Relaxed point defects in Ba3Ga3TaSi2O14 (P321)

Each is one defect in a periodic cell, named by the atoms that it adds and removes. Nearby atoms may have rearranged, and its site needn't be the most stable one. Unless it was free, the lattice is the bulk crystal's, which may come from another functional.

O in place of one Si atom (Ba9Ga9O43Si5Ta3, charge +2), loosely relaxed in r2SCAN:
69
Lattice="8.5381 0 -5.1954 -4.269 7.3942 -5.1954 4.269 7.3942 5.1954" pbc="T T T"
Ga 2.059 7.39 -7.789
Ga 5.408 9.363 -7.833
Ga 5.429 5.488 -7.73
O 4.799 3.911 -6.98
O 5.723 6.785 -6.48
O 2.965 6.616 -6.406
O 4.241 9.165 -6.438
Ta 4.33 7.588 -5.344
Ba 2.426 4.222 -5.225
Ba -0.598 7.373 -5.157
Ba 2.356 10.641 -5.187
Ta 8.503 14.716 -5.154
Ba 6.681 3.195 -5.105
Ba 7.987 7.358 -5.06
Ba 6.79 11.501 -5.124
O 4.499 5.756 -4.203
O -2.973 8.494 -4.238
O 2.947 8.139 -4.072
O 5.676 8.288 -4.093
O 0.087 9.803 -4.07
O 8.624 9.884 -4.063
O 7.13 0.802 -4.02
O 4.173 2.471 -4.04
O 8.615 13.213 -3.983
O 5.959 5.481 -3.855
O 8.979 3.561 -3.451
O 4.745 10.889 -3.368
O 2.81 12.637 -3.366
O 5.293 13.436 -3.368
O 0.55 3.494 -3.323
O -1.45 5.18 -3.318
O 9.597 5.962 -3.256
O 1.023 6.058 -3.343
Si 0.043 4.919 -2.666
O 8.635 5.029 -2.691
Si 4.281 12.322 -2.699
Ga 2.135 7.373 -2.624
Ga 5.372 9.301 -2.603
Ga 1.137 12.856 -2.559
Ga 1.058 1.883 -2.543
Si 0.073 9.805 -2.476
Si 8.576 9.884 -2.47
Si 4.178 2.418 -2.448
Ga 4.871 5.59 -2.276
O -1.454 9.591 -1.876
O 7.068 9.612 -1.861
O 5.191 1.275 -1.837
O 2.707 2.124 -1.755
O 4.656 3.839 -1.759
O 1.016 8.616 -1.806
O 9.546 8.72 -1.822
O 0.611 11.219 -1.818
O 3.251 6.374 -1.504
O 8.73 4.911 -1.351
O 4.272 8.906 -1.196
O 1.374 14.022 -1.169
O 0.049 4.923 -1.067
O 11.374 6.464 -1.06
O 4.281 12.318 -1.105
O 5.823 6.512 -1.013
Ba 8.043 7.442 0.025
Ba 2.491 10.55 0.027
Ba 2.459 4.174 0.079
Ta 4.387 7.381 0.07
O 2.746 7.95 1.018
O 4.3 5.757 1.209
O 5.663 8.215 1.185
Ga 2.401 7.635 2.795
O 3.896 8.773 3.695

O in place of one Si atom (Ba9Ga9O43Si5Ta3, charge +4, atomic moments summing to 1.7 μB), loosely relaxed in r2SCAN:
69
Lattice="8.5381 0 -5.1954 -4.269 7.3942 -5.1954 4.269 7.3942 5.1954" pbc="T T T"
Ga 2.032 7.357 -7.783
Ga 5.386 5.514 -7.735
Ga 5.542 8.738 -7.53
O 4.703 4.01 -6.941
O 5.708 6.988 -6.672
O 2.964 6.588 -6.418
O 4.205 9.09 -6.32
Ba 2.388 4.247 -5.201
Ba -0.618 7.349 -5.182
Ta 4.208 7.472 -5.165
Ba 2.317 10.585 -5.188
Ba 7.959 7.434 -5.075
Ba 6.715 11.463 -5.144
Ta 8.52 14.707 -5.121
Ba 6.556 3.29 -5.049
O 4.572 5.725 -4.244
O -3.034 8.445 -4.156
O 7.039 0.794 -4.076
O 4.118 2.423 -4.058
O 5.652 8.239 -4.052
O 2.858 8.137 -4.014
O 0.046 9.751 -4.048
O 8.617 9.938 -4.039
O 8.575 13.197 -4.007
O 4.671 10.877 -3.386
O 2.782 12.672 -3.405
O 5.287 13.411 -3.391
O 0.501 3.504 -3.317
O 8.901 3.498 -3.274
O -1.503 5.161 -3.297
O 0.944 6.08 -3.294
O 7.33 5.27 -3.239
O 8.473 4.716 -2.679
Si 4.244 12.323 -2.726
Ga 1.075 1.907 -2.598
Si -0.015 4.914 -2.627
Ga 2.056 7.359 -2.554
Ga 5.335 9.321 -2.612
Ga 1.105 12.86 -2.63
Si 4.162 2.393 -2.466
Si 0.067 9.797 -2.454
Si 8.51 9.984 -2.451
Ga 4.738 5.561 -2.443
Ga 10.941 7.882 -2.191
O 7.013 9.658 -1.861
O 0.546 11.257 -1.855
O 5.167 1.249 -1.846
O 4.693 3.828 -1.839
O -1.419 9.522 -1.798
O 2.69 2.128 -1.749
O 1.056 8.672 -1.74
O 9.504 8.878 -1.741
O 3.208 6.331 -1.507
O 8.592 4.816 -1.341
O 5.833 6.484 -1.214
O 4.22 8.882 -1.21
O 1.25 14.04 -1.232
O 4.233 12.334 -1.129
O -0.007 4.913 -1.024
O 11.178 6.555 -0.938
Ta 4.53 7.291 -0.104
Ba 8.09 7.425 0.004
Ba 2.464 10.608 -0.022
Ba 2.416 4.111 0.133
O 2.681 7.93 0.92
O 4.297 5.768 1.109
O 5.616 8.204 1.139
O 1.843 6.869 1.423
O 3.9 8.821 3.675

O in place of one Si atom (Ba9Ga9O43Si5Ta3, charge -2), loosely relaxed in r2SCAN:
69
Lattice="8.5381 0 -5.1954 -4.269 7.3942 -5.1954 4.269 7.3942 5.1954" pbc="T T T"
Ta 4.373 7.501 -10.223
Ga 5.506 9.009 -7.93
Ga 5.375 5.628 -7.839
Ga 1.999 7.466 -7.82
O 4.307 9.061 -6.515
O 2.744 6.736 -6.332
O 5.509 6.489 -6.164
Ba 2.406 10.799 -5.438
Ba 2.46 4.309 -5.259
Ba 6.745 11.58 -5.271
Ba 6.739 3.243 -5.192
Ba -0.478 7.448 -5.226
Ta 4.202 7.554 -5.218
Ba 7.957 7.193 -4.946
O 7.021 0.773 -4.104
O 4.144 2.532 -4.092
O 5.623 8.324 -4.082
O 2.802 8.474 -4.103
O 8.566 9.841 -4.085
O 0.072 9.926 -4.134
O 8.352 13.177 -3.99
O 3.822 6.15 -3.768
O 6.723 5.211 -3.624
O -2.655 7.367 -3.55
O 0.908 6.119 -3.376
O 0.687 3.528 -3.341
O 4.851 11.015 -3.339
O 2.688 12.51 -3.303
O 5.021 13.646 -3.277
O -1.498 4.923 -3.213
O 9.68 6.237 -3.071
Si 0.05 4.896 -2.683
Ga 5.249 5.553 -2.702
Ga 2.201 7.356 -2.717
Si 4.195 12.367 -2.672
Ga 5.361 9.367 -2.609
Si 4.156 2.536 -2.496
Si 0.068 9.845 -2.535
Si 8.569 9.919 -2.492
Ga 1.031 12.952 -2.482
O 9.526 4.953 -2.36
O -1.477 9.643 -1.973
O 5.266 1.486 -1.878
O 4.524 3.996 -1.85
O 0.976 8.641 -1.91
O 7.069 9.585 -1.86
O 8.97 11.377 -1.867
O 2.722 2.116 -1.793
O 9.582 8.816 -1.8
O 0.544 11.259 -1.814
O 8.721 5.088 -1.172
O 5.623 6.534 -1.159
O 4.267 8.983 -1.209
O 0.105 4.922 -1.086
O 11.647 6.484 -1.082
O 2.811 6.611 -1.131
O 4.237 12.32 -1.075
O 1.478 14.075 -1.087
Ba 7.927 7.458 -0.128
Ta 4.239 7.358 -0.016
Ba 2.428 10.526 -0.013
Ba 2.376 4.212 0.144
O 0.742 2.097 0.738
O 2.87 8.219 1.141
O 5.675 8.169 1.125
O 4.25 5.816 1.234
Ga 5.34 9.236 2.566
Ga 2.421 7.62 2.836
O 3.962 8.784 3.689

O in place of one Si atom (Ba9Ga9O43Si5Ta3, charge +3, atomic moments summing to 0.8 μB), loosely relaxed in r2SCAN:
69
Lattice="8.5381 0 -5.1954 -4.269 7.3942 -5.1954 4.269 7.3942 5.1954" pbc="T T T"
Ga 5.409 9.351 -7.895
Ga 2.061 7.344 -7.805
Ga 5.432 5.465 -7.72
O 4.776 3.926 -6.934
O 2.982 6.636 -6.385
O 5.72 6.72 -6.423
O 4.286 9.199 -6.43
Ta 4.36 7.643 -5.395
Ba 2.394 4.23 -5.253
Ba -0.597 7.342 -5.202
Ba 6.749 11.494 -5.19
Ba 6.74 3.136 -5.104
Ba 8.057 7.417 -5.116
Ba 2.361 10.601 -5.141
Ta 8.533 14.636 -5.134
O -2.924 8.339 -4.212
O 5.712 8.23 -4.085
O 0.069 9.77 -4.104
O 8.607 9.929 -4.051
O 7.155 0.755 -4.026
O 4.167 2.515 -4.047
O 4.711 5.74 -4.012
O 3.024 8.075 -4.039
O 8.592 13.138 -3.974
O 6.043 5.487 -3.897
O 8.94 3.432 -3.528
O 1.019 6.07 -3.355
O 4.735 10.849 -3.395
O 2.816 12.623 -3.388
O 5.316 13.392 -3.398
O 0.531 3.515 -3.346
O -1.458 5.199 -3.327
O 9.411 5.939 -3.169
Si 0.034 4.937 -2.672
Si 4.288 12.29 -2.731
O 8.515 5.055 -2.649
Ga 2.113 7.383 -2.622
Ga 5.374 9.27 -2.612
Ga 1.131 12.859 -2.611
Ga 1.085 1.946 -2.54
Si 4.194 2.413 -2.457
Si 0.052 9.802 -2.511
Si 8.56 9.913 -2.457
Ga 4.736 5.575 -2.082
O 5.177 1.235 -1.879
O -1.46 9.554 -1.899
O 7.057 9.607 -1.851
O 0.561 11.234 -1.879
O 4.752 3.809 -1.76
O 1.031 8.653 -1.822
O 9.552 8.763 -1.813
O 2.722 2.192 -1.742
O 3.16 6.386 -1.431
O 8.606 4.922 -1.338
O 4.244 8.924 -1.202
O 1.37 13.973 -1.183
O 0.044 4.935 -1.074
O 11.383 6.491 -1.108
O 5.804 6.618 -1.085
O 4.297 12.295 -1.137
Ba 8.052 7.452 0.021
Ba 2.45 10.614 -0.018
Ba 2.415 4.182 0.148
Ta 4.373 7.459 0.101
O 4.33 5.766 1.129
O 2.756 8.019 1.054
O 5.676 8.248 1.204
Ga 2.506 7.811 2.864
O 3.951 8.821 3.734

O in place of one Si atom (Ba9Ga9O43Si5Ta3, charge +1, atomic moments summing to 0.9 μB), loosely relaxed in r2SCAN:
69
Lattice="8.5381 0 -5.1954 -4.269 7.3942 -5.1954 4.269 7.3942 5.1954" pbc="T T T"
Ga 5.403 9.316 -7.951
Ga 5.402 5.477 -7.774
Ga 2.059 7.392 -7.808
O 4.802 3.906 -6.98
O 5.675 6.705 -6.45
O 2.925 6.638 -6.397
O 4.3 9.153 -6.444
Ta 4.325 7.59 -5.356
Ba 2.43 4.23 -5.236
Ba -0.549 7.354 -5.197
Ba 2.388 10.651 -5.238
Ba 6.73 11.439 -5.217
Ta 8.547 14.613 -5.151
Ba 7.939 7.366 -5.093
Ba 6.772 3.197 -5.049
O 4.436 5.781 -4.155
O 7.144 0.721 -4.068
O -2.862 8.043 -4.074
O 2.936 8.165 -4.081
O 5.664 8.285 -4.086
O 0.109 9.792 -4.099
O 4.151 2.543 -4.011
O 8.605 9.84 -4.045
O 8.538 13.042 -4.026
O 5.898 5.478 -3.843
O 9.016 3.29 -3.696
O 1.04 6.047 -3.371
O 4.773 10.889 -3.378
O 2.792 12.576 -3.375
O 5.244 13.462 -3.355
O 0.531 3.491 -3.301
O -1.453 5.194 -3.34
O 9.608 6.203 -3.25
Si 0.036 4.934 -2.68
Si 4.27 12.307 -2.707
O 8.605 5.359 -2.619
Ga 2.138 7.375 -2.639
Ga 5.384 9.3 -2.597
Ga 1.115 12.833 -2.575
Ga 1.055 1.89 -2.507
Si 0.065 9.776 -2.506
Si 8.588 9.873 -2.45
Si 4.175 2.468 -2.422
Ga 4.858 5.627 -2.238
O 5.221 1.321 -1.871
O -1.45 9.523 -1.914
O 1.021 8.608 -1.815
O 9.575 8.742 -1.765
O 7.077 9.591 -1.837
O 0.574 11.198 -1.842
O 2.712 2.141 -1.722
O 4.649 3.877 -1.714
O 3.241 6.422 -1.478
O 8.719 5.223 -1.288
O 4.278 8.955 -1.182
O 1.437 13.957 -1.178
O 0.041 4.985 -1.086
O 11.464 6.359 -1.145
O 4.278 12.286 -1.113
O 5.825 6.579 -1.014
Ba 2.447 10.57 0.025
Ta 4.383 7.433 0.088
Ba 8.021 7.521 0.078
Ba 2.396 4.234 0.15
O 2.812 8.055 1.071
O 4.301 5.791 1.194
O 5.682 8.24 1.208
Ga 2.363 7.589 2.812
O 3.954 8.734 3.774

O in place of one Si atom (Ba9Ga9O43Si5Ta3, charge -1, atomic moments summing to 0.9 μB), loosely relaxed in r2SCAN:
69
Lattice="8.5381 0 -5.1954 -4.269 7.3942 -5.1954 4.269 7.3942 5.1954" pbc="T T T"
Ta 4.32 7.503 -10.209
Ga 5.476 9.018 -7.895
Ga 5.392 5.662 -7.841
Ga 2.001 7.423 -7.806
O 4.732 3.996 -7.065
O 4.307 9.049 -6.462
O 2.811 6.691 -6.357
O 5.596 6.484 -6.153
Ba 2.383 10.684 -5.342
Ba 6.726 3.272 -5.172
Ba 2.443 4.285 -5.236
Ba -0.536 7.406 -5.191
Ta 4.241 7.488 -5.197
Ba 6.737 11.584 -5.215
Ba 7.984 7.273 -4.977
O 7.007 0.798 -4.07
O 4.164 2.519 -4.075
O 5.646 8.289 -4.057
O 2.828 8.39 -4.063
O 0.081 9.904 -4.109
O 8.546 9.885 -4.098
O 8.337 13.192 -3.983
O 3.958 6.025 -3.841
O 6.848 5.206 -3.465
O -2.706 7.38 -3.528
O 0.929 6.121 -3.359
O 4.757 10.971 -3.385
O 5.1 13.563 -3.354
O 0.664 3.53 -3.327
O 2.688 12.579 -3.337
O -1.48 4.98 -3.25
O 9.778 6.186 -3.206
Si 0.046 4.909 -2.67
Ga 2.145 7.392 -2.665
Si 4.188 12.36 -2.706
Ga 5.273 5.532 -2.634
Ga 5.345 9.36 -2.614
Si 4.169 2.503 -2.478
O 9.566 5 -2.475
Si 0.051 9.863 -2.51
Si 8.558 9.949 -2.5
Ga 1.028 12.962 -2.499
O -1.495 9.668 -1.958
O 5.23 1.405 -1.854
O 0.959 8.668 -1.851
O 7.054 9.624 -1.873
O 2.72 2.11 -1.787
O 4.587 3.946 -1.818
O 9.546 8.811 -1.825
O 0.527 11.284 -1.808
O 8.583 5.126 -1.545
O 2.863 6.59 -1.174
O 4.264 8.991 -1.202
O 0.094 4.935 -1.072
O 5.659 6.532 -1.121
O 11.52 6.529 -1.051
O 4.233 12.338 -1.11
O 1.401 14.098 -1.097
Ba 7.943 7.508 -0.085
Ta 4.245 7.37 -0.011
Ba 2.424 10.568 -0.005
Ba 2.401 4.18 0.094
O 0.725 2.088 0.758
O 2.853 8.232 1.115
O 5.671 8.184 1.128
O 4.222 5.832 1.24
Ga 5.338 9.248 2.573
Ga 2.464 7.718 2.839
O 3.929 8.797 3.681

Ba in place of one O atom (Ba10Ga9O41Si6Ta3, charge +2), loosely relaxed in r2SCAN:
69
Lattice="8.5381 0 -5.1954 -4.269 7.3942 -5.1954 4.269 7.3942 5.1954" pbc="T T T"
Ga 5.433 5.514 -7.896
Ga 5.432 9.197 -7.739
Ga 2.353 7.545 -7.602
O 4.845 3.947 -7.09
O 4.033 8.743 -6.632
O 5.726 6.554 -6.397
O 2.761 6.625 -6.057
Ba 8.177 7.374 -5.522
Ba 2.393 4.139 -5.278
Ba -0.648 7.338 -5.257
Ba 2.388 10.651 -5.316
Ta 4.376 7.237 -5.187
Ba 6.748 11.56 -5.166
Ba 6.609 3.338 -5.123
O 5.78 8.372 -4.295
O 0.044 9.775 -4.155
O 8.712 9.886 -4.201
O 6.995 0.845 -4.076
O -2.942 8.314 -4.136
O 4.173 2.608 -4.023
O 8.468 13.309 -3.964
O 4.327 5.801 -3.923
O 3.254 8.371 -3.819
O -1.439 5.212 -3.453
O 4.504 11.007 -3.542
O 0.547 3.48 -3.424
O 1.004 6.111 -3.385
O 9.299 6.181 -3.309
O 2.886 12.939 -3.296
O 5.533 13.377 -3.072
O 9.373 3.566 -3.02
O 7.025 4.863 -3.046
Ga 4.899 9.363 -2.957
Si 0.04 4.904 -2.775
Ga 2.167 7.395 -2.684
Si 4.301 12.38 -2.658
Si 0.07 9.844 -2.567
Si 8.505 10.018 -2.626
Ga 1.14 12.924 -2.635
Si 8.57 4.88 -2.535
Ga 10.489 7.433 -2.536
Si 4.131 2.427 -2.438
Ba 7.021 7.354 -2.284
O 6.897 9.955 -2.266
Ga 4.791 5.526 -2.08
O 5.177 1.272 -1.915
O 9.279 8.735 -1.857
O 1.148 8.763 -1.926
O -1.373 9.437 -1.857
O 0.553 11.287 -1.942
O 2.667 1.979 -1.845
O 4.455 3.788 -1.624
O -0.186 1.615 -1.283
O 4.517 8.719 -1.282
O -0.006 4.875 -1.178
O 2.791 6.511 -1.183
O 1.25 14.009 -1.182
O 11.269 6.602 -1.131
O 4.221 12.175 -1.084
O 8.573 5.172 -0.952
Ba 2.481 10.532 -0.07
Ba 2.315 4.024 0.039
Ta 12.712 7.472 -0.032
Ta 4.159 7.322 0.079
Ba 8.564 7.503 0.546
O 4.325 5.674 1.069
O 5.629 8.094 1.103
O 2.8 8.116 1.166
Ga 5.28 9.222 2.539

Ba in place of one O atom (Ba10Ga9O41Si6Ta3, charge +4), loosely relaxed in r2SCAN:
69
Lattice="8.5381 0 -5.1954 -4.269 7.3942 -5.1954 4.269 7.3942 5.1954" pbc="T T T"
Ta 4.2 7.444 -10.268
Ga 2.064 7.346 -7.779
Ga 5.39 5.443 -7.746
Ga 5.618 9.38 -7.685
O 4.265 8.998 -6.557
O 5.837 6.549 -6.358
O 3.011 6.592 -6.42
Ba 2.388 4.225 -5.288
Ta 4.415 7.447 -5.343
Ba 2.464 10.702 -5.289
Ba 6.451 3.201 -5.14
Ba -0.688 7.372 -5.149
Ba 6.848 11.293 -4.929
O 5.764 8.49 -4.288
O 6.857 0.721 -4.195
O -3.139 8.612 -4.199
O 0.092 9.884 -4.177
O 3.066 8.171 -4.12
O 8.691 9.692 -4.069
O 4.063 2.546 -4.013
O 4.644 5.835 -4.002
O 8.518 13.311 -3.921
O 0.558 3.491 -3.364
O -1.516 5.115 -3.359
O 9.59 6.297 -3.405
O 4.541 10.918 -3.393
O 2.709 12.734 -3.261
O 5.317 13.349 -3.293
O 0.858 6.152 -3.207
Ba 7.087 6.783 -2.882
Ga 2.171 7.432 -2.76
Si -0.039 4.856 -2.673
Ga 5.188 9.352 -2.749
Si 4.191 12.344 -2.658
O 10.161 3.832 -2.588
Si 0.142 9.85 -2.589
Ga 0.975 12.882 -2.561
Si 8.513 9.808 -2.489
Si 4.071 2.366 -2.425
Ga 4.362 5.496 -2.232
Si 9.786 5.335 -2.102
O 1.346 8.885 -1.995
O 6.955 9.555 -1.997
O 5.092 1.187 -1.911
O -1.194 9.121 -1.943
O 8.955 11.26 -1.851
O 0.415 11.272 -1.821
O 2.602 2.024 -1.743
O 4.554 3.765 -1.717
O 9.416 8.672 -1.713
O 2.927 6.391 -1.397
O 11.031 6.195 -1.34
O 4.279 8.792 -1.298
O 8.482 5.256 -1.175
O -0.084 4.715 -1.07
O 4.25 12.332 -1.064
O 1.158 14.024 -1.132
O 5.574 6.282 -1.016
Ba -0.027 7.35 -0.484
Ba 2.471 10.599 -0.099
Ba 2.362 4.097 0.092
Ta 4.306 7.402 0.091
Ba 8.065 7.437 0.379
O 2.802 8.234 0.975
O 5.629 8.184 1.186
O 4.099 5.837 1.254
Ga 5.221 9.256 2.629
Ga 2.291 7.728 2.666
O 3.756 8.692 3.679

Ba in place of one O atom (Ba10Ga9O41Si6Ta3, charge +3, atomic moments summing to 0.7 μB), loosely relaxed in r2SCAN:
69
Lattice="8.5381 0 -5.1954 -4.269 7.3942 -5.1954 4.269 7.3942 5.1954" pbc="T T T"
Ga 5.447 5.513 -7.906
Ga 5.403 9.264 -7.787
Ga 2.383 7.523 -7.558
O 4.106 8.789 -6.57
O 5.726 6.586 -6.432
O 2.736 6.678 -5.991
Ba 8.092 7.428 -5.431
Ba 2.367 4.153 -5.312
Ba -0.634 7.303 -5.258
Ta 8.476 0.088 -5.234
Ba 6.636 3.364 -5.17
Ta 4.402 7.264 -5.206
Ba 2.396 10.587 -5.245
Ba 6.746 11.583 -5.167
O -2.927 8.364 -4.173
O 0.07 9.714 -4.168
O 8.677 9.932 -4.224
O 4.283 5.683 -4.1
O 5.808 8.193 -4.125
O 7.08 0.864 -3.996
O 4.178 2.591 -4.021
O 8.533 13.303 -4.023
O 3.287 8.362 -3.792
O 4.499 10.974 -3.534
O 0.564 3.492 -3.396
O -1.41 5.214 -3.418
O 1.041 6.106 -3.376
O 9.191 6.211 -3.266
O 2.97 13.011 -3.333
O 9.107 3.566 -3.156
O 6.851 5.008 -3.027
O 5.645 13.284 -3.032
Ga 4.906 9.335 -2.929
Si 0.073 4.921 -2.743
Ga 2.187 7.383 -2.674
Si 4.335 12.364 -2.664
Si 8.435 4.91 -2.552
Si 0.097 9.83 -2.581
Si 8.465 10.038 -2.649
Ga 10.403 7.428 -2.494
Si 4.135 2.391 -2.437
Ga 4.865 5.347 -2.407
O 6.862 9.95 -2.276
O 0.656 11.28 -2.031
O 5.159 1.21 -1.94
Ba 6.926 7.435 -1.863
O 1.122 8.713 -1.894
O 9.241 8.766 -1.873
O -1.402 9.563 -1.904
O 9.081 11.358 -1.911
O 2.67 1.995 -1.82
O 4.522 3.752 -1.622
O -0.229 1.611 -1.308
O 3.081 6.405 -1.339
O 4.479 8.724 -1.232
O 1.215 14.032 -1.246
O 0.048 4.917 -1.142
O 11.173 6.663 -1.051
O 4.191 12.169 -1.095
O 8.486 5.124 -0.962
Ba 2.455 10.581 -0.05
Ba 2.352 4.005 0.057
Ta 4.069 7.366 0.14
Ba 8.846 7.493 0.578
O 4.417 5.671 0.971
O 2.668 8.064 1.147
O 5.567 8.102 1.117
Ga 5.489 5.546 2.499
Ga 5.288 9.243 2.566

Ga in place of one O atom (Ba9Ga10O41Si6Ta3, charge +1), loosely relaxed in r2SCAN:
69
Lattice="8.5381 0 -5.1954 -4.269 7.3942 -5.1954 4.269 7.3942 5.1954" pbc="T T T"
Ga 5.381 5.527 -7.82
Ga 2.11 7.406 -7.784
Ga 5.403 9.256 -7.758
O 2.851 6.642 -6.313
O 5.677 6.562 -6.334
O 4.351 8.984 -6.289
Ba 8.056 7.358 -5.28
Ba 2.441 10.626 -5.281
Ta 8.506 0.036 -5.202
Ba 2.38 4.214 -5.233
Ta 4.274 7.333 -5.184
Ba -0.617 7.37 -5.227
Ba 6.719 11.579 -5.188
Ba 6.648 3.316 -5.127
O 4.196 2.563 -4.052
O 0.053 9.778 -4.117
O 8.608 9.835 -4.133
O 7.106 0.845 -4.032
O 4.076 5.779 -3.992
O -2.884 8.186 -4.023
O 8.514 13.221 -4.02
O 5.755 8.011 -3.896
O 3.042 8.322 -3.947
O 0.51 3.509 -3.39
O -1.47 5.232 -3.38
O 7.172 5.251 -3.407
O 9.691 5.989 -3.399
O 0.972 6.124 -3.378
O 4.646 10.874 -3.443
O 2.827 12.722 -3.407
O 9.061 3.456 -3.311
O 5.373 13.381 -3.295
Si 0.017 4.94 -2.727
Si 8.623 4.922 -2.709
Ga 2.103 7.427 -2.665
Ga 5.304 9.339 -2.667
Si 4.266 12.307 -2.727
Ga 1.049 1.902 -2.59
Si 4.188 2.467 -2.462
Ga 10.495 7.4 -2.511
Si 0.055 9.844 -2.527
Si 8.524 9.914 -2.538
Ga 6.709 6.913 -2.353
Ga 4.615 5.668 -2.205
O 6.971 9.89 -2.008
O 5.215 1.31 -1.891
O -1.422 9.555 -1.855
O 0.539 11.304 -1.932
O 9.096 11.315 -1.884
O 2.723 2.073 -1.828
O 1.067 8.736 -1.833
O 9.489 8.78 -1.804
O 4.572 3.869 -1.714
O 2.943 6.474 -1.285
O -0.08 1.636 -1.186
O 4.299 8.899 -1.194
O 1.328 14.019 -1.218
O 0.044 4.912 -1.135
O 8.617 4.953 -1.11
O 11.368 6.601 -1.134
O 4.214 12.27 -1.135
Ba 2.395 10.639 -0.021
Ba 2.388 4.077 0.061
Ta 4.168 7.46 0.111
Ba 8.197 7.493 0.242
O 4.383 5.748 1.003
O 2.8 8.163 1.173
O 5.625 8.161 1.168
Ga 5.399 5.527 2.536

Ga in place of one O atom (Ba9Ga10O41Si6Ta3, charge +3), loosely relaxed in r2SCAN:
69
Lattice="8.5381 0 -5.1954 -4.269 7.3942 -5.1954 4.269 7.3942 5.1954" pbc="T T T"
Ga 5.291 5.279 -7.785
Ga 2.098 7.446 -7.804
Ga 5.373 9.358 -7.796
O 5.585 6.303 -6.273
O 2.724 6.639 -6.28
O 4.353 8.886 -6.343
Ba 2.294 4.001 -5.371
Ba 8.014 7.361 -5.436
Ba 2.464 10.711 -5.358
Ta 4.237 7.217 -5.297
Ba -0.571 7.41 -5.233
Ba 6.764 11.572 -5.162
Ba 6.674 3.31 -5.124
O 7.109 0.811 -4.079
O -2.872 8.316 -4.07
O 8.609 9.644 -4.107
O 0.136 9.847 -4.146
O 4.21 2.611 -4.049
O 3.936 5.796 -3.981
O 5.681 8.071 -3.993
O 8.57 13.209 -4.001
O 3.096 8.4 -3.851
O 0.592 3.532 -3.364
O 7.275 5.71 -3.364
O 9.798 6.069 -3.405
O 4.728 10.927 -3.431
O 2.816 12.704 -3.417
O 0.88 6.173 -3.293
O 5.354 13.417 -3.271
O 8.906 3.579 -3.24
O -1.517 5.06 -3.222
Ga 4.588 9.198 -2.953
Si 0.026 4.901 -2.656
Si 8.665 5.114 -2.688
Si 4.251 12.344 -2.713
Ga 2.075 7.415 -2.641
Si 0.081 9.898 -2.557
Ga 1.093 1.943 -2.533
Si 4.212 2.524 -2.46
Ga 6.413 7.158 -2.486
Ga 10.716 7.379 -2.47
Si 8.559 9.593 -2.515
Ga 4.538 5.678 -2.254
O 5.263 1.389 -1.898
O 7.176 8.844 -1.941
O -1.43 9.629 -1.932
O 8.729 11.123 -1.897
O 0.546 11.341 -1.915
O 2.766 2.148 -1.783
O 1.078 8.775 -1.849
O 4.648 3.94 -1.729
O 9.719 8.725 -1.739
O 3.088 6.528 -1.303
O -0.111 1.595 -1.218
O 11.563 6.462 -1.176
O 4.289 8.989 -1.177
O 1.434 14.061 -1.201
O 0.102 4.876 -1.063
O 8.609 5.18 -1.094
O 4.187 12.273 -1.126
Ta 0.041 0.027 0.005
Ba 2.36 10.681 -0.006
Ba 2.422 4.113 0.138
Ta 4.225 7.569 0.168
Ba 8.202 7.488 0.277
O 4.446 5.835 0.982
O 2.891 8.263 1.222
O 5.697 8.267 1.158
Ga 5.407 5.561 2.567

Ga in place of one O atom (Ba9Ga10O41Si6Ta3, charge +5), loosely relaxed in r2SCAN:
69
Lattice="8.5381 0 -5.1954 -4.269 7.3942 -5.1954 4.269 7.3942 5.1954" pbc="T T T"
Ta 4.438 7.524 -10.177
Ga 5.439 5.362 -7.772
Ga 2.113 7.387 -7.818
Ga 5.468 9.578 -7.662
O 5.77 6.524 -6.39
O 2.873 6.634 -6.319
O 4.375 8.976 -6.342
Ba 8.161 7.419 -5.503
Ta 4.359 7.271 -5.357
Ba 2.351 4.014 -5.348
Ba 2.438 10.741 -5.283
Ba -0.532 7.334 -5.206
Ba 6.572 3.367 -5.006
Ba 6.85 11.52 -5.016
O 7.023 0.725 -4.214
O 4.371 5.706 -4.131
O -2.901 8.615 -4.095
O 0.089 9.802 -4.138
O 4.146 2.531 -4.027
O 5.805 8.12 -3.971
O 8.705 9.74 -4.037
O 3.189 8.274 -3.886
O 8.577 13.354 -3.89
O 4.694 10.904 -3.409
O 0.547 3.429 -3.335
O -1.446 5.13 -3.34
O 0.994 6.05 -3.325
O 2.848 12.77 -3.317
O 5.42 13.354 -3.278
O 9.182 3.862 -3.108
O 8.161 6.355 -3.064
Ga 4.602 9.179 -2.954
Si 0.044 4.849 -2.675
Ga 2.114 7.363 -2.674
Si 4.289 12.327 -2.68
Ga 1.073 1.841 -2.566
Ga 6.813 7.492 -2.56
Si 0.125 9.873 -2.552
Ga 1.138 12.895 -2.632
Si 4.161 2.409 -2.443
Si 8.669 9.755 -2.446
Ga 4.519 5.522 -2.35
Si 9.127 5.283 -2.247
O 10.658 5.947 -2.195
O 5.221 1.265 -1.917
O 1.167 8.748 -1.912
O 7.228 9.166 -1.858
O 0.606 11.291 -1.889
O -1.343 9.573 -1.835
O 8.909 11.265 -1.822
O 2.706 2.048 -1.733
O 4.651 3.821 -1.748
O 9.759 8.808 -1.676
O 3.124 6.395 -1.426
O 5.78 6.54 -1.383
O 4.325 8.918 -1.2
O 0.038 4.814 -1.075
O 4.261 12.286 -1.09
O 1.201 13.965 -1.116
O 8.651 4.995 -0.765
Ba 2.472 10.579 -0.033
Ba 2.478 4.116 0.125
Ta 4.353 7.411 0.051
Ba 8.16 7.432 0.281
O 4.465 5.717 0.986
O 2.807 8.031 0.967
O 5.673 8.156 1.181
Ga 2.457 7.74 2.742
O 3.908 8.595 3.706
